Relaxed structures from a DFT study of these cases:
- HfCl4 adsorbed on a full inhibitor layer of trimethoxy(propyl)silane (bound by Si(nPr)(OMe)3 + H* → SiC5H13O2* + CH4O; 2.8 per nm²), less one molecule per cell, on amorphous SiO2 with 4.1 OH per nm²
- the reaction O-H* + HfCl4 → O-HfCl3* + HCl at a full inhibitor layer of trimethoxy(propyl)silane (bound by Si(nPr)(OMe)3 + H* → SiC5H13O2* + CH4O; 2.8 per nm²), less one molecule per cell, on amorphous SiO2 with 4.1 OH per nm²
- the reaction O-[C5H13O2Si]* + HfCl4 → O-HfCl3* + [C5H13O2Si]Cl at a full inhibitor layer of trimethoxy(propyl)silane (bound by Si(nPr)(OMe)3 + H* → SiC5H13O2* + CH4O; 2.8 per nm²) on amorphous SiO2 with 4.1 OH per nm²
- the reaction O-[C5H13O2Si]* + HfCl4 → O-HfCl3* + [C5H13O2Si]Cl at a full inhibitor layer of trimethoxy(propyl)silane (bound by Si(nPr)(OMe)3 + H* → SiC5H13O2* + CH4O; 2.8 per nm²), less one molecule per cell, on amorphous SiO2 with 4.1 OH per nm²
- the reaction O-H* + HfCl4 → O-HfCl3* + HCl at a full inhibitor layer of trimethoxy(propyl)silane (bound by Si(nPr)(OMe)3 + H* → SiC5H13O2* + CH4O; 2.8 per nm²) on amorphous SiO2 with 4.1 OH per nm²
- HfCl4 adsorbed on a full inhibitor layer of trimethoxy(propyl)silane (bound by Si(nPr)(OMe)3 + H* → SiC5H13O2* + CH4O; 2.8 per nm²) on amorphous SiO2 with 4.1 OH per nm²

They can include metastable forms and reference structures, such as a clean host or a free molecule. Learned potentials proposed many of the starting structures, and made any amorphous part.

A slab (C15Cl4H48HfO66Si32), relaxed in r2SCAN+rVV10 with the first 34 atoms held:
166
Lattice="12.0481 0 0 -0.1842 12.0409 0 0 0 30" pbc="T T F"
H 6.495 8.504 6
H 1.397 2.37 6.221
H 5.891 4.253 6.189
H 11.44 11.547 6.235
O 0.269 11.591 6.618
O 0.771 2.226 6.933
O 8.161 3.645 7.092
H 10.633 4.226 7.212
Si 6.606 3.958 7.436
Si 6.571 8.685 7.449
Si 0.771 0.764 7.654
O 7.192 10.182 7.744
H 2.94 4.14 7.884
Si 9.444 3.98 8.027
O 5.941 2.668 8.148
O 7.549 7.546 8.092
O 5.076 8.57 8.086
O 2.237 0.405 8.21
O 6.488 5.182 8.481
O 9.145 0.083 8.704
O 11.695 0.874 8.784
O 9.067 5.368 8.81
O 3.884 10.753 8.875
O 9.703 2.679 8.951
Si 7.654 6.183 8.968
Si 7.948 10.878 9.001
Si 3.326 0.06 9.346
Si 10.2 1.178 9.301
Si 4.285 9.267 9.312
O 8.806 9.659 9.647
O 2.968 8.441 9.835
O 6.863 11.426 10.101
O 5.329 9.28 10.562
O 2.308 11.819 10.685
Si 3.017 4.306 9.327
O 3.04 5.901 9.469
O 4.471 1.16 9.658
Si 5.358 2.512 9.659
O 4.374 3.737 9.991
O 1.787 3.627 10.136
O 7.3 6.46 10.518
Si 2.852 7.026 10.581
O 6.541 2.617 10.768
O 10.353 1.107 10.904
Si 9.184 9.47 11.221
O 1.403 6.786 11.276
O 10.659 10.025 11.495
O 11.73 3.295 11.555
O 4.119 7.054 11.607
O 9.042 3.181 11.748
Si 1.298 3.337 11.654
O 9.003 7.954 11.737
Si 7.11 11.488 11.715
Si 10.455 2.375 11.921
Si 4.973 8.412 11.927
O 7.962 0.865 12.044
Si 7.611 2.439 11.967
Si 7.655 7.075 11.961
Si 1.983 0.315 12.113
O 8.155 10.341 12.101
O 1.968 1.945 12.181
O 0.293 11.857 12.315
O 6.404 7.959 12.529
O 1.714 4.584 12.637
Si 1.18 6.124 12.747
Si 11.401 10.647 12.786
O 5.885 11.327 12.767
O 4.015 9.294 12.883
O 7.941 5.915 13.039
O 2.709 11.641 13.246
O 0.241 9.402 13.317
O 10.732 1.856 13.418
O 7.07 2.8 13.448
O 11.72 6.111 13.358
O 1.934 7.209 13.71
Si 3.341 10.322 13.941
O 10.364 11.3 13.861
Si 1.133 8.507 14.325
Si 5.916 11.355 14.413
Si 10.283 0.744 14.501
Si 8.564 5.697 14.505
O 9.235 4.229 14.586
H 0.994 2.428 14.655
Si 7.372 1.946 14.815
O 9.679 6.832 14.826
O 6.212 0.826 14.935
O 8.74 1.083 14.852
Cl 4.471 4.93 14.876
Si 11.271 6.535 14.883
O 2.282 9.5 14.859
O 4.484 10.828 14.946
O 7.042 10.369 15.019
H 2.569 1.759 15.169
H 9.996 4.145 15.177
H 4.347 7.774 15.343
C 1.77 2.462 15.426
O 0.076 7.843 15.361
H 2.19 3.467 15.452
H 10.083 9.53 15.505
O 7.354 5.808 15.638
H 6.999 6.734 15.844
O 11.101 0.903 15.865
O 11.558 5.308 15.902
O 7.202 2.958 16.061
O 6.197 8.092 16.217
C 4.767 8.017 16.319
Si 7.057 9.496 16.417
C 9.736 9.603 16.532
Hf 5.951 4.306 16.592
O 1.221 2.171 16.707
O 8.522 8.871 16.683
H 4.355 8.96 16.673
O 0.86 11.511 16.668
H 9.6 10.659 16.786
H 2.084 5.934 16.936
Si 0.26 0.883 16.965
H 4.506 7.231 17.031
H 2.358 10.205 17.137
H 10.484 9.167 17.191
H 9.751 2.971 17.288
H 2.769 11.911 17.413
Si 11.869 5.416 17.538
C 1.974 11.161 17.486
H 9.21 4.644 17.595
H 5.463 10.967 17.595
Cl 4.425 2.812 17.658
H 1.979 4.361 17.699
H 7.113 11.499 17.682
C 1.647 5.401 17.792
C 6.481 10.604 17.784
C 9.785 3.803 18
O 11.16 6.816 17.985
O 11.135 4.163 18.271
H 9.66 0.391 18.466
H 1.677 11.058 18.535
Cl 6.42 5.525 18.558
C 11.719 0.998 18.711
H 9.354 7.469 18.709
H 11.514 2.051 18.922
H 9.307 3.484 18.927
H 5.587 8.153 18.936
H 10.551 11.117 18.9
C 10.517 0.131 19.098
H 6.012 2.095 19.055
C 2.151 6.004 19.108
H 3.246 6.004 19.109
C 10.289 7.049 19.085
H 1.84 7.052 19.175
C 6.597 10.059 19.215
H 0.526 0.746 19.352
H 4.519 9.477 19.419
H 7.585 9.606 19.356
H 10.073 6.126 19.63
C 5.515 9.045 19.559
Cl 7.056 1.748 19.747
H 10.756 7.761 19.77
H 6.542 10.9 19.911
H 1.946 4.19 20.271
C 1.652 5.241 20.329
H 0.561 5.268 20.399
C 10.131 0.299 20.562
H 5.591 8.721 20.599
H 9.895 1.343 20.783
H 9.074 11.736 20.819
H 10.954 0.004 21.217
H 2.057 5.657 21.252

A slab (C15Cl3H47HfO66Si32), relaxed in r2SCAN+rVV10 with the first 34 atoms held:
164
Lattice="12.0481 0 0 -0.1842 12.0409 0 0 0 30" pbc="T T F"
H 6.495 8.504 6
H 1.397 2.37 6.221
H 5.891 4.253 6.189
H 11.44 11.547 6.235
O 0.269 11.591 6.618
O 0.771 2.226 6.933
O 8.161 3.645 7.092
H 10.633 4.226 7.212
Si 6.606 3.958 7.436
Si 6.571 8.685 7.449
Si 0.771 0.764 7.654
O 7.192 10.182 7.744
H 2.94 4.14 7.884
Si 9.444 3.98 8.027
O 5.941 2.668 8.148
O 7.549 7.546 8.092
O 5.076 8.57 8.086
O 2.237 0.405 8.21
O 6.488 5.182 8.481
O 9.145 0.083 8.704
O 11.695 0.874 8.784
O 9.067 5.368 8.81
O 3.884 10.753 8.875
O 9.703 2.679 8.951
Si 7.654 6.183 8.968
Si 7.948 10.878 9.001
Si 3.326 0.06 9.346
Si 10.2 1.178 9.301
Si 4.285 9.267 9.312
O 8.806 9.659 9.647
O 2.968 8.441 9.835
O 6.863 11.426 10.101
O 5.329 9.28 10.562
O 2.308 11.819 10.685
Si 3.016 4.306 9.328
O 3.035 5.901 9.47
O 4.47 1.161 9.658
Si 5.358 2.512 9.658
O 4.375 3.739 9.991
O 1.79 3.624 10.139
O 7.303 6.458 10.52
Si 2.851 7.027 10.582
O 6.542 2.617 10.766
O 10.354 1.107 10.904
Si 9.185 9.47 11.22
O 1.404 6.787 11.283
O 10.662 10.021 11.492
O 11.732 3.295 11.557
O 4.12 7.053 11.605
O 9.044 3.182 11.746
Si 1.3 3.336 11.657
O 9.003 7.954 11.739
Si 7.112 11.489 11.713
Si 10.456 2.376 11.92
Si 4.973 8.411 11.926
O 7.963 0.867 12.045
Si 7.612 2.441 11.966
Si 7.655 7.076 11.963
Si 1.985 0.313 12.114
O 8.157 10.343 12.1
O 1.969 1.943 12.185
O 0.295 11.855 12.317
O 6.405 7.962 12.528
O 1.715 4.582 12.642
Si 1.183 6.122 12.753
Si 11.403 10.644 12.784
O 5.882 11.329 12.759
O 4.015 9.292 12.884
O 7.935 5.921 13.049
O 2.712 11.638 13.246
O 0.244 9.4 13.319
O 10.733 1.855 13.417
O 7.072 2.806 13.446
O 11.723 6.108 13.369
O 1.935 7.208 13.717
Si 3.344 10.319 13.942
O 10.361 11.296 13.856
Si 1.136 8.507 14.329
Si 5.918 11.358 14.404
Si 10.281 0.74 14.496
Si 8.561 5.702 14.514
O 9.24 4.235 14.578
H 1.039 2.372 14.664
O 8.74 1.083 14.849
Si 7.373 1.95 14.812
O 9.679 6.838 14.832
O 6.211 0.829 14.925
Si 11.27 6.539 14.89
O 2.285 9.5 14.863
O 4.49 10.825 14.945
Cl 4.466 4.966 14.956
O 7.051 10.375 15.001
H 2.588 1.655 15.191
H 10.001 4.149 15.168
C 1.811 2.384 15.441
O 0.077 7.846 15.367
H 2.263 3.374 15.468
H 4.327 7.78 15.499
H 10.137 9.552 15.541
O 7.365 5.804 15.661
O 11.099 0.893 15.861
O 11.547 5.319 15.919
H 7.02 6.725 15.874
O 7.214 2.955 16.062
O 6.213 8.135 16.272
C 4.791 8.057 16.445
Si 7.081 9.537 16.418
Hf 5.947 4.272 16.648
C 9.762 9.645 16.556
O 1.242 2.113 16.718
O 8.547 8.914 16.689
O 0.815 11.458 16.692
H 4.386 9.01 16.783
H 9.618 10.705 16.786
H 2.092 5.94 16.94
Si 0.248 0.85 16.97
H 9.827 2.981 17.17
H 4.57 7.294 17.195
H 10.497 9.225 17.242
H 2.252 10.102 17.213
H 2.786 11.796 17.286
C 1.952 11.113 17.48
H 7.07 11.633 17.548
H 1.982 4.334 17.63
H 9.208 4.608 17.555
Si 11.882 5.417 17.551
H 5.469 10.968 17.618
Cl 4.477 2.778 17.715
C 1.662 5.372 17.776
C 6.524 10.701 17.753
C 9.805 3.769 17.928
O 11.229 6.824 18.054
O 11.127 4.165 18.27
H 9.598 0.529 18.395
H 9.284 7.334 18.523
H 1.718 11.138 18.549
Cl 6.484 5.505 18.594
C 11.686 1.002 18.709
H 9.313 3.377 18.821
H 11.566 2.069 18.913
H 10.37 11.209 18.941
C 10.204 7.023 19.022
H 6.092 8.204 19.035
C 10.407 0.244 19.079
C 2.197 5.903 19.111
H 3.292 5.876 19.096
H 1.911 6.954 19.229
C 6.779 10.258 19.199
H 7.833 9.979 19.313
H 0.453 0.68 19.37
H 4.837 9.348 19.518
H 10.013 6.113 19.596
C 5.895 9.097 19.631
H 10.522 7.81 19.708
H 6.614 11.11 19.866
H 1.973 4.043 20.196
C 1.697 5.095 20.302
H 0.607 5.139 20.385
C 9.976 0.513 20.515
H 9.802 1.58 20.674
H 6.065 8.835 20.677
H 8.875 12.02 20.769
H 10.754 0.202 21.217
H 2.119 5.463 21.239

A slab (C15Cl4H48HfO66Si32), relaxed in r2SCAN+rVV10 with the first 34 atoms held:
166
Lattice="12.0481 0 0 -0.1842 12.0409 0 0 0 30" pbc="T T F"
H 6.495 8.504 6
H 1.397 2.37 6.221
H 5.891 4.253 6.189
H 11.44 11.547 6.236
O 0.269 11.591 6.618
O 0.771 2.226 6.933
O 8.161 3.645 7.092
H 10.633 4.226 7.212
Si 6.606 3.958 7.436
Si 6.571 8.685 7.449
Si 0.771 0.764 7.654
O 7.192 10.182 7.744
H 2.94 4.14 7.884
Si 9.444 3.98 8.027
O 5.941 2.668 8.148
O 7.549 7.546 8.092
O 5.076 8.57 8.086
O 2.237 0.405 8.21
O 6.488 5.182 8.481
O 9.145 0.083 8.704
O 11.695 0.874 8.784
O 9.067 5.368 8.81
O 3.884 10.753 8.875
O 9.703 2.679 8.951
Si 7.654 6.183 8.968
Si 7.948 10.878 9.001
Si 3.326 0.06 9.346
Si 10.2 1.178 9.301
Si 4.285 9.267 9.312
O 8.806 9.659 9.647
O 2.968 8.441 9.835
O 6.863 11.426 10.101
O 5.329 9.28 10.562
O 2.308 11.819 10.685
Si 3.017 4.302 9.329
O 3.073 5.898 9.46
O 4.483 1.151 9.659
Si 5.364 2.507 9.663
O 4.369 3.721 9.999
O 1.774 3.646 10.137
O 7.307 6.458 10.524
Si 2.867 7.022 10.569
O 6.555 2.627 10.775
O 10.334 1.069 10.902
O 1.414 6.782 11.244
Si 9.188 9.471 11.221
O 10.658 10.024 11.505
O 11.728 3.238 11.571
O 4.124 7.053 11.608
Si 1.298 3.326 11.657
O 9.008 7.955 11.732
Si 7.098 11.465 11.721
O 9.064 3.132 11.853
Si 4.962 8.423 11.923
O 7.955 0.842 12.03
Si 10.489 2.285 11.956
Si 7.591 2.402 11.998
Si 7.651 7.097 11.966
Si 1.965 0.313 12.108
O 8.152 10.328 12.106
O 1.983 1.94 12.157
O 0.268 11.864 12.289
O 6.398 7.986 12.519
O 1.696 4.582 12.63
Si 1.171 6.124 12.708
Si 11.418 10.633 12.795
O 5.89 11.316 12.794
O 3.986 9.311 12.854
O 7.927 5.978 13.08
O 2.663 11.62 13.241
O 11.69 6.165 13.256
O 0.292 9.394 13.281
H 9.29 3.867 13.433
O 10.75 1.772 13.45
O 7.051 2.76 13.48
O 1.929 7.174 13.705
Si 3.302 10.316 13.937
O 10.409 11.242 13.92
O 9.36 4.199 14.343
Si 1.136 8.483 14.318
Si 5.876 11.334 14.444
Si 8.609 5.621 14.502
Si 10.275 0.683 14.562
H 4.682 8.029 14.68
O 8.704 0.994 14.798
Si 11.325 6.48 14.827
Si 7.356 1.906 14.862
O 9.736 6.721 14.918
O 2.287 9.459 14.869
O 4.429 10.834 14.94
O 6.193 0.791 14.992
H 5.073 6.366 15.134
O 6.929 10.295 15.092
O 0.053 7.832 15.334
H 9.385 9.273 15.318
Cl 1.803 2.001 15.424
C 5.044 7.398 15.486
O 11.882 5.245 15.706
O 7.545 5.475 15.712
O 6.372 7.768 15.873
O 11.022 0.842 15.974
H 7.133 6.334 15.981
H 7.293 3.813 16.065
O 7.292 2.84 16.161
H 9.836 3.364 16.226
H 2.996 5.373 16.212
H 4.359 7.472 16.332
Si 6.785 9.291 16.391
C 9.471 9.44 16.392
H 9.756 10.48 16.565
H 10.244 8.792 16.795
H 2.991 3.765 16.897
O 8.245 9.151 17.067
Hf 0.48 1.219 17.201
C 2.997 4.821 17.159
H 4.525 9.66 17.192
C 10.074 3.227 17.274
Si 0.051 4.896 17.271
Cl 0.962 11.009 17.299
O 11.538 3.299 17.441
H 5.159 4.901 17.388
H 9.747 2.248 17.6
C 5.518 9.811 17.63
H 8.446 0.172 17.745
H 5.988 1.306 17.837
H 5.576 10.888 17.813
H 9.61 4.006 17.877
C 4.255 5.125 17.96
C 1.737 5.176 17.954
O 11.033 5.863 18.039
H 1.737 6.258 18.158
H 4.294 6.174 18.267
H 5.669 7.957 18.74
C 8.319 0.126 18.833
C 6.087 1.362 18.922
Cl 2.074 1.925 18.91
H 4.276 4.515 18.867
H 1.78 4.689 18.935
C 5.622 9.032 18.948
H 8.028 2.27 18.979
H 7.552 11.259 19.027
O 11.097 0.997 19.18
H 5.585 2.275 19.247
C 7.549 1.36 19.35
H 5.549 0.518 19.362
C 10.93 6.094 19.432
H 3.504 9.041 19.406
H 6.567 9.271 19.447
Cl 10.548 10.041 19.425
H 10.219 6.905 19.585
H 11.764 2.896 19.663
Si 9.75 11.897 19.676
H 11.893 6.382 19.863
C 4.45 9.319 19.878
H 10.561 5.203 19.954
C 11.174 2.116 20.124
H 4.389 10.384 20.113
H 10.17 2.476 20.348
H 7.607 1.394 20.442
H 4.536 8.768 20.818
H 11.668 1.788 21.035
O 9.692 0.056 21.269
H 11.411 11.743 22.065
C 10.353 11.618 22.309
H 10.164 10.558 22.488
H 10.307 0.143 23.211

A slab (C10Cl3H35HfO64Si31), relaxed in r2SCAN+rVV10 with the first 34 atoms held:
144
Lattice="12.0481 0 0 -0.1842 12.0409 0 0 0 30" pbc="T T F"
H 6.495 8.504 6
H 1.397 2.37 6.221
H 5.891 4.253 6.189
H 11.44 11.547 6.235
O 0.269 11.591 6.618
O 0.771 2.226 6.933
O 8.161 3.645 7.092
H 10.633 4.226 7.212
Si 6.606 3.958 7.436
Si 6.571 8.685 7.449
Si 0.771 0.764 7.654
O 7.192 10.182 7.744
H 2.94 4.14 7.884
Si 9.444 3.98 8.027
O 5.941 2.668 8.148
O 7.549 7.546 8.092
O 5.076 8.57 8.086
O 2.237 0.405 8.21
O 6.488 5.182 8.481
O 9.145 0.083 8.704
O 11.695 0.874 8.784
O 9.067 5.368 8.81
O 3.884 10.753 8.875
O 9.703 2.679 8.951
Si 7.654 6.183 8.968
Si 7.948 10.878 9.001
Si 3.326 0.06 9.346
Si 10.2 1.178 9.301
Si 4.285 9.267 9.312
O 8.806 9.659 9.647
O 2.968 8.441 9.835
O 6.863 11.426 10.101
O 5.329 9.28 10.562
O 2.308 11.819 10.685
Si 3.023 4.302 9.33
O 3.046 5.897 9.467
O 4.475 1.159 9.661
Si 5.366 2.509 9.663
O 4.384 3.736 9.994
O 1.8 3.619 10.145
O 7.305 6.463 10.518
Si 2.859 7.024 10.578
O 6.556 2.617 10.773
O 10.331 1.081 10.901
Si 9.191 9.469 11.217
O 1.41 6.791 11.267
O 11.735 3.257 11.538
O 10.662 10.037 11.486
O 4.127 7.047 11.602
Si 1.305 3.327 11.663
O 9.012 7.954 11.73
Si 7.107 11.47 11.719
O 9.055 3.161 11.836
Si 10.476 2.33 11.917
Si 4.971 8.413 11.925
Si 7.595 2.416 11.997
Si 7.661 7.083 11.964
Si 1.985 0.312 12.119
O 7.956 0.85 12.05
O 8.164 10.336 12.101
O 1.98 1.943 12.199
O 0.279 11.885 12.304
O 6.405 7.97 12.524
O 1.684 4.586 12.638
Si 1.154 6.127 12.73
Si 11.408 10.657 12.775
O 5.895 11.293 12.78
O 3.991 9.284 12.868
O 7.946 5.934 13.044
O 11.676 6.153 13.287
O 0.289 9.43 13.269
O 2.691 11.62 13.253
O 10.735 1.837 13.42
O 7.052 2.779 13.474
H 9.365 3.844 13.669
O 1.901 7.186 13.726
Si 3.327 10.301 13.948
O 10.369 11.284 13.873
Si 1.116 8.509 14.312
Si 5.92 11.312 14.43
Si 10.267 0.732 14.507
Si 8.545 5.673 14.529
O 9.272 4.221 14.552
Si 11.258 6.543 14.832
O 8.733 1.089 14.865
Si 7.331 1.941 14.868
O 9.671 6.805 14.852
O 2.278 9.471 14.869
O 4.487 10.777 14.942
O 6.217 0.776 14.957
H 4.527 7.598 15.004
O 7.034 10.322 15.059
O -0.007 7.902 15.311
O 7.409 5.62 15.674
O 11.151 0.882 15.848
O 11.769 5.352 15.795
H 7.008 6.483 15.938
H 9.962 9.94 15.895
H 7.143 3.85 16.036
C 4.827 7.697 16.049
O 7.135 2.883 16.147
Cl 1.963 3.018 16.121
O 6.233 7.944 16.13
Si 6.955 9.399 16.422
H 4.252 8.5 16.512
H 4.616 6.759 16.565
O 8.437 8.912 16.854
C 9.602 9.725 16.901
Cl 1.677 11.668 16.975
Hf 0.446 1.504 17.077
H 1.949 6.681 17.103
O 11.161 3.329 17.403
H 9.096 3.648 17.415
Si 11.521 4.985 17.353
H 10.376 9.173 17.437
H 5.055 10.565 17.435
H 9.414 10.666 17.431
H 9.606 1.959 17.462
O 10.177 5.806 17.733
C 9.815 2.957 17.839
C 6.068 10.311 17.768
H 6.563 11.278 17.923
C 1.536 6.738 18.115
H 0.773 7.524 18.077
H 1.643 4.596 18.439
C 0.889 5.388 18.464
H 8.991 7.114 18.735
H 3.066 8.101 18.831
H 9.784 2.957 18.928
H 5.586 8.538 18.914
C 9.639 6.266 18.96
H 3.428 6.393 19.116
C 2.628 7.137 19.097
C 6.008 9.534 19.09
Cl 0.064 1.248 19.404
H 9.047 5.481 19.438
H 0.513 5.408 19.495
H 7.025 9.366 19.459
H 10.427 6.587 19.647
H 4.154 10.393 19.812
H 2.231 7.222 20.112
C 5.183 10.254 20.149
H 5.595 11.245 20.354
H 5.16 9.698 21.088

A molecule (C5ClH13O2Si), relaxed in r2SCAN+rVV10:
22
C5ClH13O2Si
Si 0.908 -0.254 -0.322
C -2.395 0.412 0.036
C -1.672 0.517 -1.301
C -0.531 -0.5 -1.457
H -2.807 -0.591 0.178
H -1.722 0.614 0.872
H -3.222 1.121 0.093
H -2.39 0.368 -2.112
H -1.273 1.528 -1.425
H -0.911 -1.52 -1.322
H -0.13 -0.468 -2.475
C 0.289 -1.811 1.798
O 0.626 -0.543 1.256
H 0.186 -1.697 2.877
H 1.071 -2.545 1.589
H -0.661 -2.173 1.392
C 2.491 1.835 0.282
O 1.402 1.282 -0.449
H 2.551 2.894 0.036
H 2.335 1.722 1.357
H 3.429 1.349 0.002
Cl 2.427 -1.541 -0.905
